Relaxed structures from a DFT study of the bcc Mo(110) / 28.4 O atoms per nm² / fcc Cu(111) junction

They can include metastable forms and reference structures, such as a clean host or a free molecule. Learned potentials proposed many of the starting structures, and made any amorphous part.

The stack (Cu70Mo62O22), relaxed in r2SCAN under constraints:
154
Lattice="6.7783 0 0 -0.1807 11.4159 0 0 0 37" pbc="T T F"
Mo 2.149 0.519 6.5
Mo 6.446 1.557 6.5
Mo 3.964 2.595 6.5
Mo 1.483 3.632 6.5
Mo 5.78 4.67 6.5
Mo 3.299 5.708 6.5
Mo 0.818 6.746 6.5
Mo 5.115 7.784 6.5
Mo 2.633 8.821 6.5
Mo 0.152 9.859 6.5
Mo 4.449 10.897 6.5
Mo 0 0 8.729
Mo 4.297 1.038 8.729
Mo 1.816 2.076 8.729
Mo 6.113 3.113 8.729
Mo 3.632 4.151 8.729
Mo 1.15 5.189 8.729
Mo 5.447 6.227 8.729
Mo 2.966 7.265 8.729
Mo 0.485 8.302 8.729
Mo 4.782 9.34 8.729
Mo 2.301 10.378 8.729
Mo 1.486 3.619 10.948
Mo 5.777 4.663 10.94
Mo 3.304 5.702 10.933
Mo 0.817 6.745 10.941
Mo 5.123 7.788 10.949
Mo 2.634 8.821 10.95
Mo 2.149 0.507 10.967
Mo 6.447 1.554 10.974
Mo 3.951 2.578 10.964
Mo 0.155 9.874 10.956
Mo 4.449 10.897 10.965
Mo 1.135 5.173 13.122
Mo 2.968 7.264 13.14
Mo 1.776 2.064 13.246
Mo 6.064 3.085 13.186
Mo 3.611 4.158 13.176
Mo 5.389 6.217 13.159
Mo 0.446 8.31 13.183
Mo 4.756 9.345 13.219
Mo 2.272 10.407 13.239
Mo 6.747 0.003 13.257
Mo 4.27 1.038 13.256
Mo 0.704 6.728 15.199
Mo 1.384 3.562 15.279
Mo 5.716 4.637 15.344
Mo 2.515 8.723 15.336
Mo 6.312 1.435 15.547
Mo 3.841 2.571 15.457
Mo 3.119 5.701 15.477
Mo 4.97 7.806 15.453
Mo 0.023 9.908 15.488
Mo 4.327 10.802 15.543
Mo 2.042 0.455 15.561
O 4.211 4.314 16.648
O 6.07 6.273 16.593
O 6.685 3.317 16.669
O 0.988 8.285 16.694
O 4.691 1.159 16.818
O 2.292 2.42 16.815
O 3.471 7.437 16.781
O 5.328 9.419 16.754
O 2.784 10.248 16.753
O 0.559 0.111 16.91
O 2.037 5.184 17.32
Mo 0.677 6.654 18.128
Mo 2.35 8.457 18.255
Mo 1.077 3.571 18.378
Mo 3.536 4.406 18.553
Mo 4.18 1.233 18.897
O 4.746 3.017 18.875
O 2.613 0.439 19.005
O 0.419 1.999 18.974
O 6.154 7.619 18.974
O 1.044 9.584 19.036
O 5.249 11.311 18.997
Mo 0.636 0.049 19.085
O 0.23 4.97 19.266
O 3.851 8.971 19.385
Mo 5.753 9.414 19.375
O 4.117 5.695 19.542
O 1.979 7.052 19.537
O 2.436 3.435 19.904
Cu -0.003 5.346 21.41
Cu 3.846 8.753 21.398
Cu 5.335 1.299 21.525
Cu 2.968 2.127 21.502
Cu 4.345 6.193 21.468
Cu 1.907 7.057 21.48
Cu 6.252 7.856 21.541
Cu 1.331 9.536 21.485
Cu 1.006 0.527 21.644
Cu 4.892 3.72 21.649
Cu 2.392 4.551 21.646
Cu 3.248 11.154 21.574
Cu 0.458 2.893 21.652
Cu 5.774 10.327 21.697
Cu 0.478 6.787 23.528
Cu 4.79 7.62 23.527
Cu 2.388 8.44 23.497
Cu 3.937 1.106 23.61
Cu 1.542 1.913 23.64
Cu 3.426 3.55 23.646
Cu 0.972 4.363 23.613
Cu 5.343 5.202 23.551
Cu 2.9 5.998 23.555
Cu 4.276 10.06 23.61
Cu 1.854 10.861 23.624
Cu 6.367 0.292 23.683
Cu 5.857 2.718 23.662
Cu -0.038 9.224 23.658
Cu 4.32 6.226 25.647
Cu 1.885 7.046 25.63
Cu 3.796 8.66 25.644
Cu 1.039 0.513 25.689
Cu 5.365 1.341 25.693
Cu 2.949 2.153 25.687
Cu 0.513 2.968 25.685
Cu 4.854 3.799 25.677
Cu 2.41 4.609 25.671
Cu -0.024 5.415 25.656
Cu 6.228 7.837 25.651
Cu 1.386 9.473 25.674
Cu 5.71 10.288 25.684
Cu 3.285 11.115 25.677
Cu 2.454 0.757 27.725
Cu 0.021 1.573 27.725
Cu 4.365 2.388 27.725
Cu 1.931 3.204 27.725
Cu 6.276 4.019 27.725
Cu 3.842 4.835 27.725
Cu 1.408 5.65 27.725
Cu 5.753 6.465 27.725
Cu 3.319 7.281 27.725
Cu 0.886 8.096 27.725
Cu 5.23 8.912 27.725
Cu 2.796 9.727 27.725
Cu 0.363 10.542 27.725
Cu 4.707 11.358 27.725
Cu 6.319 0.177 29.79
Cu 3.885 0.992 29.79
Cu 1.451 1.808 29.79
Cu 5.796 2.623 29.79
Cu 3.362 3.438 29.79
Cu 0.928 4.254 29.79
Cu 5.273 5.069 29.79
Cu 2.839 5.885 29.79
Cu 0.406 6.7 29.79
Cu 4.75 7.516 29.79
Cu 2.316 8.331 29.79
Cu -0.117 9.146 29.79
Cu 4.227 9.962 29.79
Cu 1.794 10.777 29.79

The stack (Cu70Mo63O22), relaxed in r2SCAN under constraints:
155
Lattice="6.7783 0 0 -0.1807 11.4159 0 0 0 37" pbc="T T F"
Mo 2.149 0.519 6.5
Mo 6.446 1.557 6.5
Mo 3.964 2.595 6.5
Mo 1.483 3.632 6.5
Mo 5.78 4.67 6.5
Mo 3.299 5.708 6.5
Mo 0.818 6.746 6.5
Mo 5.115 7.784 6.5
Mo 2.633 8.821 6.5
Mo 0.152 9.859 6.5
Mo 4.449 10.897 6.5
Mo 0 0 8.729
Mo 4.297 1.038 8.729
Mo 1.816 2.076 8.729
Mo 6.113 3.113 8.729
Mo 3.632 4.151 8.729
Mo 1.15 5.189 8.729
Mo 5.447 6.227 8.729
Mo 2.966 7.265 8.729
Mo 0.485 8.302 8.729
Mo 4.782 9.34 8.729
Mo 2.301 10.378 8.729
Mo 1.474 3.622 10.949
Mo 5.77 4.663 10.941
Mo 3.3 5.704 10.936
Mo 0.821 6.751 10.943
Mo 5.122 7.797 10.939
Mo 2.15 0.512 10.967
Mo 6.443 1.544 10.971
Mo 3.957 2.573 10.966
Mo 2.64 8.831 10.953
Mo 0.164 9.87 10.968
Mo 4.447 10.898 10.974
Mo 1.108 5.181 13.12
Mo 5.426 6.236 13.133
Mo 2.96 7.273 13.144
Mo 1.784 2.044 13.239
Mo 6.055 3.087 13.203
Mo 3.586 4.149 13.163
Mo 0.45 8.312 13.181
Mo 4.777 9.351 13.221
Mo 4.275 1.04 13.268
Mo 2.298 10.389 13.26
Mo 6.577 11.409 13.258
Mo 3.182 5.676 15.24
Mo 1.345 3.513 15.28
Mo 5.627 4.704 15.291
Mo 0.705 6.744 15.282
Mo 2.517 8.774 15.339
Mo 3.85 2.565 15.496
Mo 5.012 7.776 15.459
Mo 0.068 9.904 15.493
Mo 2.067 0.489 15.574
Mo 6.319 1.427 15.551
Mo 4.365 10.822 15.566
O 6.598 3.301 16.714
O 1.696 5.392 16.715
O 5.372 9.411 16.718
O 2.266 2.466 16.82
O 4.134 4.423 16.766
O 6.038 6.311 16.776
O 1.109 8.204 16.812
O 2.874 10.196 16.802
O 4.733 1.204 16.85
O 0.61 0.134 16.955
O 3.651 7.347 16.953
Mo 1.258 3.812 18.229
Mo 5.696 4.685 18.179
Mo 3.081 5.799 18.294
Mo 0.694 6.565 18.323
Mo 2.674 8.518 18.299
O 2.84 0.602 18.93
Mo 0.92 0.273 18.981
O 1.285 9.708 19.043
O 5.677 0.056 19.13
Mo 4.423 1.412 19.09
O 5.084 3.122 19.129
O 0.793 2.23 19.29
O 4.666 5.857 19.415
O 6.448 7.698 19.439
O 4.129 9.037 19.351
O 2.73 4.213 19.454
Mo 6.105 9.605 19.504
O 0.307 5.011 19.606
O 2.205 7.003 19.663
Cu 0.744 2.428 21.361
Cu 5.075 3.268 21.414
Cu 2.672 4.139 21.424
Cu 4.603 5.822 21.41
Cu 6.464 7.514 21.497
Cu 4.064 8.371 21.482
Cu 5.555 0.878 21.597
Cu 3.184 1.675 21.558
Cu 0.238 4.965 21.551
Cu 2.161 6.69 21.595
Cu 1.58 9.132 21.637
Cu 3.501 10.731 21.648
Cu 1.248 0.061 21.66
Cu 5.965 9.952 21.862
Cu 2.138 2.798 23.516
Cu 6.512 3.58 23.505
Cu 4.089 4.419 23.478
Cu 1.673 5.222 23.549
Cu 5.997 6.033 23.525
Cu 3.593 6.852 23.545
Cu 0.237 1.161 23.614
Cu 4.591 1.994 23.614
Cu 1.112 7.652 23.612
Cu 3.043 9.284 23.623
Cu 2.674 0.347 23.673
Cu 5.466 8.447 23.668
Cu 4.918 10.958 23.748
Cu 0.627 10.108 23.77
Cu 5.097 3.38 25.644
Cu 2.67 4.175 25.636
Cu 0.231 4.987 25.636
Cu 4.575 5.8 25.639
Cu 1.253 0.117 25.719
Cu 5.603 0.941 25.705
Cu 3.172 1.747 25.665
Cu 0.744 2.563 25.652
Cu 2.145 6.604 25.658
Cu 6.481 7.413 25.686
Cu 4.032 8.237 25.686
Cu 1.618 9.038 25.715
Cu 5.936 9.865 25.726
Cu 3.491 10.693 25.716
Cu 4.184 0.673 27.735
Cu 1.75 1.489 27.735
Cu 6.095 2.304 27.735
Cu 3.661 3.12 27.735
Cu 1.227 3.935 27.735
Cu 5.572 4.75 27.735
Cu 3.138 5.566 27.735
Cu 0.704 6.381 27.735
Cu 5.049 7.197 27.735
Cu 2.615 8.012 27.735
Cu 0.182 8.828 27.735
Cu 4.526 9.643 27.735
Cu 2.092 10.458 27.735
Cu 6.437 11.274 27.735
Cu 2.753 0.439 29.8
Cu 0.319 1.254 29.8
Cu 4.664 2.069 29.8
Cu 2.23 2.885 29.8
Cu 6.575 3.7 29.8
Cu 4.141 4.516 29.8
Cu 1.707 5.331 29.8
Cu 6.052 6.147 29.8
Cu 3.618 6.962 29.8
Cu 1.184 7.777 29.8
Cu 5.529 8.593 29.8
Cu 3.095 9.408 29.8
Cu 0.662 10.224 29.8
Cu 5.006 11.039 29.8

The stack (Cu70Mo61O22), relaxed in r2SCAN under constraints:
153
Lattice="6.7783 0 0 -0.1807 11.4159 0 0 0 37" pbc="T T F"
Mo 2.149 0.519 6.5
Mo 6.446 1.557 6.5
Mo 3.964 2.595 6.5
Mo 1.483 3.632 6.5
Mo 5.78 4.67 6.5
Mo 3.299 5.708 6.5
Mo 0.818 6.746 6.5
Mo 5.115 7.784 6.5
Mo 2.633 8.821 6.5
Mo 0.152 9.859 6.5
Mo 4.449 10.897 6.5
Mo 0 0 8.729
Mo 4.297 1.038 8.729
Mo 1.816 2.076 8.729
Mo 6.113 3.113 8.729
Mo 3.632 4.151 8.729
Mo 1.15 5.189 8.729
Mo 5.447 6.227 8.729
Mo 2.966 7.265 8.729
Mo 0.485 8.302 8.729
Mo 4.782 9.34 8.729
Mo 2.301 10.378 8.729
Mo 3.308 5.701 10.949
Mo 5.109 7.782 10.95
Mo 2.634 8.82 10.947
Mo 4.452 10.897 10.95
Mo 2.146 0.519 10.959
Mo 6.443 1.555 10.953
Mo 3.966 2.59 10.958
Mo 1.488 3.633 10.952
Mo 5.779 4.669 10.954
Mo 0.816 6.744 10.955
Mo 0.156 9.859 10.951
Mo 4.265 1.056 13.202
Mo 1.788 2.062 13.181
Mo 6.064 3.103 13.204
Mo 3.606 4.157 13.226
Mo 1.124 5.193 13.174
Mo 5.416 6.229 13.206
Mo 2.944 7.253 13.187
Mo 0.432 8.301 13.186
Mo 4.76 9.336 13.179
Mo 2.251 10.378 13.194
Mo 6.562 11.409 13.214
Mo 1.349 3.563 15.308
Mo 2.487 8.686 15.297
Mo 5.628 4.691 15.432
Mo 0.677 6.676 15.425
Mo 4.286 10.834 15.368
Mo 1.996 0.565 15.464
Mo 6.277 1.422 15.48
Mo 3.836 2.536 15.503
Mo 3.165 5.688 15.485
Mo 4.995 7.787 15.49
Mo 0.006 9.876 15.477
O 6.603 3.19 16.631
O 0.52 0.114 16.732
O 1.617 5.182 16.679
O 5.931 6.372 16.652
O 1.005 8.381 16.661
O 4.744 0.975 16.773
O 2.26 2.316 16.772
O 3.436 7.482 16.777
O 5.215 9.565 16.753
O 2.765 10.415 16.763
O 4.229 4.276 16.859
Mo 1.181 3.568 18.132
Mo 2.425 8.792 18.18
Mo 4.052 10.715 18.343
O 6.65 4.827 18.755
Mo 4.561 4.403 18.877
O 2.725 4.096 18.979
O 1.212 9.844 19.043
O 2.952 0.35 19.11
O 0.793 2.078 19.086
O 1.809 7.165 19.23
Mo 0.911 0.207 19.439
O 5.66 11.197 19.357
O 4.702 6.11 19.509
Mo 0.06 6.65 19.598
O 6.117 8.21 19.599
O 3.766 9.197 19.55
O 5.036 3.09 19.98
Cu 4.321 6.573 21.521
Cu 1.893 7.421 21.548
Cu 3.771 9.102 21.513
Cu 5.692 10.807 21.49
Cu 3.37 0.168 21.568
Cu 5.339 1.775 21.636
Cu 6.228 8.313 21.615
Cu 1.334 9.955 21.617
Cu 2.381 4.978 21.722
Cu 1.012 0.962 21.805
Cu 2.867 2.568 21.765
Cu 0.51 3.385 21.805
Cu 4.817 4.169 21.771
Cu 0.019 5.796 21.876
Cu 4.776 8.035 23.605
Cu 2.362 8.853 23.606
Cu -0.103 9.693 23.642
Cu 4.27 10.475 23.575
Cu 6.315 0.705 23.717
Cu 3.925 1.49 23.695
Cu 5.278 5.601 23.749
Cu 2.884 6.426 23.655
Cu 0.451 7.282 23.738
Cu 1.483 2.313 23.81
Cu 5.824 3.143 23.773
Cu 3.386 3.959 23.767
Cu 0.973 4.773 23.826
Cu 1.849 11.275 23.75
Cu 3.36 7.807 25.735
Cu 5.265 9.432 25.73
Cu 2.857 10.227 25.747
Cu 4.912 0.442 25.765
Cu 2.502 1.26 25.795
Cu 0.041 2.087 25.805
Cu 4.389 2.896 25.788
Cu 1.965 3.718 25.824
Cu 6.295 4.545 25.811
Cu 3.86 5.366 25.787
Cu 1.452 6.195 25.778
Cu 5.781 7.002 25.762
Cu 0.935 8.645 25.761
Cu 0.39 11.059 25.761
Cu 3.494 0.224 27.833
Cu 1.061 1.039 27.833
Cu 5.405 1.855 27.833
Cu 2.971 2.67 27.833
Cu 0.538 3.486 27.833
Cu 4.882 4.301 27.833
Cu 2.449 5.117 27.833
Cu 0.015 5.932 27.833
Cu 4.359 6.747 27.833
Cu 1.926 7.563 27.833
Cu 6.27 8.378 27.833
Cu 3.836 9.194 27.833
Cu 1.403 10.009 27.833
Cu 5.747 10.824 27.833
Cu 6.408 0.805 29.898
Cu 3.974 1.62 29.898
Cu 1.541 2.436 29.898
Cu 5.885 3.251 29.898
Cu 3.451 4.066 29.898
Cu 1.018 4.882 29.898
Cu 5.362 5.697 29.898
Cu 2.929 6.513 29.898
Cu 0.495 7.328 29.898
Cu 4.839 8.143 29.898
Cu 2.406 8.959 29.898
Cu -0.028 9.774 29.898
Cu 4.316 10.59 29.898
Cu 1.883 11.405 29.898

The stack (Cu67Mo61O22), relaxed in r2SCAN under constraints:
150
Lattice="6.7783 0 0 -0.1807 11.4159 0 0 0 37" pbc="T T F"
Mo 2.149 0.519 6.5
Mo 6.446 1.557 6.5
Mo 3.964 2.595 6.5
Mo 1.483 3.632 6.5
Mo 5.78 4.67 6.5
Mo 3.299 5.708 6.5
Mo 0.818 6.746 6.5
Mo 5.115 7.784 6.5
Mo 2.633 8.821 6.5
Mo 0.152 9.859 6.5
Mo 4.449 10.897 6.5
Mo 0 0 8.729
Mo 4.297 1.038 8.729
Mo 1.816 2.076 8.729
Mo 6.113 3.113 8.729
Mo 3.632 4.151 8.729
Mo 1.15 5.189 8.729
Mo 5.447 6.227 8.729
Mo 2.966 7.265 8.729
Mo 0.485 8.302 8.729
Mo 4.782 9.34 8.729
Mo 2.301 10.378 8.729
Mo 2.149 0.519 10.946
Mo 0.823 6.742 10.945
Mo 5.111 7.779 10.95
Mo 2.639 8.811 10.947
Mo 6.445 1.563 10.957
Mo 3.964 2.594 10.951
Mo 1.481 3.627 10.959
Mo 5.785 4.67 10.96
Mo 3.293 5.701 10.959
Mo 0.152 9.858 10.953
Mo 4.45 10.896 10.955
Mo 0.463 8.29 13.148
Mo 4.275 1.028 13.184
Mo 1.774 2.09 13.194
Mo 6.081 3.119 13.219
Mo 3.611 4.166 13.204
Mo 1.117 5.188 13.221
Mo 5.416 6.217 13.2
Mo 2.948 7.272 13.205
Mo 4.734 9.332 13.196
Mo 2.282 10.367 13.172
Mo 6.549 11.413 13.194
Mo 1.972 0.406 15.3
Mo 0.013 9.679 15.309
Mo 3.81 2.534 15.391
Mo 0.705 6.716 15.354
Mo 4.987 7.714 15.431
Mo 6.31 1.685 15.467
Mo 1.348 3.648 15.476
Mo 5.664 4.583 15.522
Mo 3.194 5.638 15.457
Mo 2.501 8.829 15.473
Mo 4.315 10.926 15.452
O 4.779 1.226 16.738
O 1.638 5.447 16.724
O 6.012 6.399 16.735
O 5.3 9.437 16.686
O 2.77 10.564 16.743
O 0.242 11.394 16.715
O 2.314 1.983 16.758
O 4.101 4.169 16.763
O 3.475 7.378 16.797
O 6.718 3.264 16.87
O 1.001 8.511 16.907
Mo 1.85 0.16 18.189
Mo 3.762 2.534 18.194
Mo 0.66 6.789 18.263
Mo 6.562 9.948 18.278
Mo 3.371 7.267 18.781
O 0.811 1.451 19.011
O 2.428 3.543 18.952
O 0.271 5.214 19.021
O 5.285 2.981 19.09
Mo 0.405 3.304 19.119
O 6.319 8.125 19.133
O 3.414 0.931 19.216
O 4.253 5.901 19.438
O 1.408 10.135 19.435
O 5.56 10.874 19.352
O 3.77 8.834 19.464
O 1.823 7.129 19.83
Cu 2.687 3.527 21.078
Cu 5.871 8.056 21.143
Cu 5.754 0.126 21.166
Cu 3.363 0.988 21.165
Cu 0.87 1.78 21.224
Cu 5.254 2.76 21.155
Cu 4.703 5.239 21.177
Cu 3.713 9.759 21.184
Cu 1.287 10.672 21.302
Cu 0.356 4.428 21.356
Cu 1.64 8.174 21.408
Cu 3.777 2.425 23.144
Cu 1.894 0.757 23.224
Cu 6.188 1.581 23.195
Cu 1.365 3.246 23.223
Cu 5.666 4.096 23.236
Cu 3.272 4.87 23.157
Cu 5.249 6.524 23.158
Cu 4.717 8.913 23.212
Cu 6.576 10.564 23.217
Cu 4.129 11.339 23.176
Cu 0.895 5.754 23.264
Cu 2.842 7.286 23.283
Cu 0.303 8.146 23.315
Cu 2.275 9.69 23.266
Cu 0.459 0.554 25.283
Cu 4.793 1.36 25.262
Cu 2.374 2.171 25.27
Cu 6.71 2.987 25.263
Cu 4.277 3.79 25.283
Cu 1.867 4.619 25.28
Cu 6.209 5.437 25.29
Cu 3.793 6.227 25.278
Cu 1.352 7.08 25.32
Cu 5.673 7.878 25.311
Cu 3.266 8.698 25.317
Cu 0.811 9.535 25.313
Cu 5.154 10.337 25.28
Cu 2.723 11.144 25.291
Cu 5.823 0.305 27.344
Cu 3.39 1.121 27.344
Cu 0.956 1.936 27.344
Cu 5.3 2.751 27.344
Cu 2.867 3.567 27.344
Cu 0.433 4.382 27.344
Cu 4.778 5.198 27.344
Cu 2.344 6.013 27.344
Cu -0.09 6.828 27.344
Cu 4.255 7.644 27.344
Cu 1.821 8.459 27.344
Cu 6.165 9.275 27.344
Cu 3.732 10.09 27.344
Cu 1.298 10.906 27.344
Cu 4.392 0.07 29.409
Cu 1.959 0.886 29.409
Cu 6.303 1.701 29.409
Cu 3.87 2.517 29.409
Cu 1.436 3.332 29.409
Cu 5.78 4.147 29.409
Cu 3.347 4.963 29.409
Cu 0.913 5.778 29.409
Cu 5.258 6.594 29.409
Cu 2.824 7.409 29.409
Cu 0.39 8.225 29.409
Cu 4.735 9.04 29.409
Cu 2.301 9.855 29.409
Cu -0.133 10.671 29.409

The stack (Cu69Mo62O22), relaxed in r2SCAN under constraints:
153
Lattice="6.7783 0 0 -0.1807 11.4159 0 0 0 37" pbc="T T F"
Mo 2.149 0.519 6.5
Mo 6.446 1.557 6.5
Mo 3.964 2.595 6.5
Mo 1.483 3.632 6.5
Mo 5.78 4.67 6.5
Mo 3.299 5.708 6.5
Mo 0.818 6.746 6.5
Mo 5.115 7.784 6.5
Mo 2.633 8.821 6.5
Mo 0.152 9.859 6.5
Mo 4.449 10.897 6.5
Mo 0 0 8.729
Mo 4.297 1.038 8.729
Mo 1.816 2.076 8.729
Mo 6.113 3.113 8.729
Mo 3.632 4.151 8.729
Mo 1.15 5.189 8.729
Mo 5.447 6.227 8.729
Mo 2.966 7.265 8.729
Mo 0.485 8.302 8.729
Mo 4.782 9.34 8.729
Mo 2.301 10.378 8.729
Mo 1.486 3.619 10.946
Mo 5.778 4.664 10.94
Mo 3.306 5.703 10.934
Mo 0.815 6.746 10.94
Mo 2.15 0.506 10.968
Mo 6.447 1.554 10.973
Mo 3.95 2.578 10.962
Mo 5.123 7.79 10.951
Mo 2.632 8.82 10.95
Mo 0.154 9.874 10.958
Mo 4.448 10.896 10.967
Mo 1.137 5.172 13.117
Mo 2.97 7.263 13.138
Mo 1.775 2.063 13.241
Mo 6.066 3.084 13.181
Mo 3.613 4.159 13.171
Mo 5.389 6.216 13.166
Mo 0.445 8.31 13.187
Mo 4.756 9.345 13.221
Mo 2.27 10.406 13.243
Mo 6.744 0 13.262
Mo 4.272 1.039 13.257
Mo 0.705 6.72 15.201
Mo 1.388 3.565 15.267
Mo 5.724 4.633 15.345
Mo 2.52 8.718 15.334
Mo 3.846 2.581 15.447
Mo 6.309 1.446 15.544
Mo 3.115 5.71 15.479
Mo 4.973 7.82 15.467
Mo 0.018 9.909 15.501
Mo 2.042 0.462 15.553
Mo 4.33 10.789 15.552
O 4.211 4.338 16.648
O 6.079 6.263 16.598
O 6.713 3.318 16.685
O 0.982 8.27 16.679
O 2.772 10.243 16.746
O 4.672 1.16 16.787
O 2.294 2.416 16.8
O 3.471 7.433 16.788
O 5.344 9.427 16.816
O 0.554 0.126 16.899
O 2.047 5.196 17.341
Mo 0.687 6.654 18.151
Mo 2.325 8.477 18.239
Mo 1.108 3.542 18.375
Mo 3.551 4.384 18.546
O 4.863 3.046 18.767
Mo 4.117 1.32 18.909
O 2.597 0.409 19.008
O 0.365 1.992 18.984
O 6.134 7.609 18.973
O 1.001 9.603 18.984
O 5.185 11.376 18.964
Mo 0.593 0.066 19.081
O 0.341 4.945 19.338
Mo 5.712 9.449 19.255
O 3.815 9.011 19.351
O 1.994 7.083 19.545
O 2.599 3.05 19.634
O 4.024 5.563 19.718
Cu 0.035 5.489 21.368
Cu 3.851 8.914 21.351
Cu 1.33 9.701 21.431
Cu 5.313 1.476 21.471
Cu 2.925 2.374 21.499
Cu 4.343 6.363 21.463
Cu 1.914 7.221 21.46
Cu 6.258 8.005 21.48
Cu 3.226 11.341 21.488
Cu 1.001 0.696 21.599
Cu 0.474 3.058 21.591
Cu 4.914 3.896 21.565
Cu 5.772 10.495 21.582
Cu 2.39 8.602 23.44
Cu 3.921 1.286 23.533
Cu 3.42 3.747 23.523
Cu 1.033 4.535 23.475
Cu 5.371 5.362 23.482
Cu 2.911 6.155 23.484
Cu 0.494 6.945 23.466
Cu 4.793 7.788 23.465
Cu 4.269 10.237 23.512
Cu 6.355 0.462 23.6
Cu 1.535 2.091 23.574
Cu 5.855 2.898 23.574
Cu -0.049 9.393 23.568
Cu 1.848 11.027 23.552
Cu 4.93 0.209 25.596
Cu 2.514 1.018 25.6
Cu 0.084 1.851 25.612
Cu 4.426 2.661 25.595
Cu 2 3.487 25.592
Cu 6.351 4.306 25.58
Cu 3.924 5.116 25.565
Cu 1.484 5.919 25.564
Cu 5.828 6.749 25.559
Cu 3.386 7.553 25.566
Cu 0.967 8.35 25.569
Cu 5.285 9.174 25.576
Cu 2.859 9.979 25.583
Cu 0.426 10.804 25.602
Cu 1.093 0.788 27.639
Cu 5.438 1.604 27.639
Cu 3.004 2.419 27.639
Cu 0.57 3.235 27.639
Cu 4.915 4.05 27.639
Cu 2.481 4.865 27.639
Cu 0.047 5.681 27.639
Cu 4.392 6.496 27.639
Cu 1.958 7.312 27.639
Cu 6.303 8.127 27.639
Cu 3.869 8.943 27.639
Cu 1.435 9.758 27.639
Cu 5.78 10.573 27.639
Cu 3.346 11.389 27.639
Cu 6.441 0.554 29.704
Cu 4.007 1.369 29.704
Cu 1.573 2.184 29.704
Cu 5.918 3 29.704
Cu 3.484 3.815 29.704
Cu 1.05 4.631 29.704
Cu 5.395 5.446 29.704
Cu 2.961 6.262 29.704
Cu 0.527 7.077 29.704
Cu 4.872 7.892 29.704
Cu 2.438 8.708 29.704
Cu 0.004 9.523 29.704
Cu 4.349 10.339 29.704
Cu 1.915 11.154 29.704
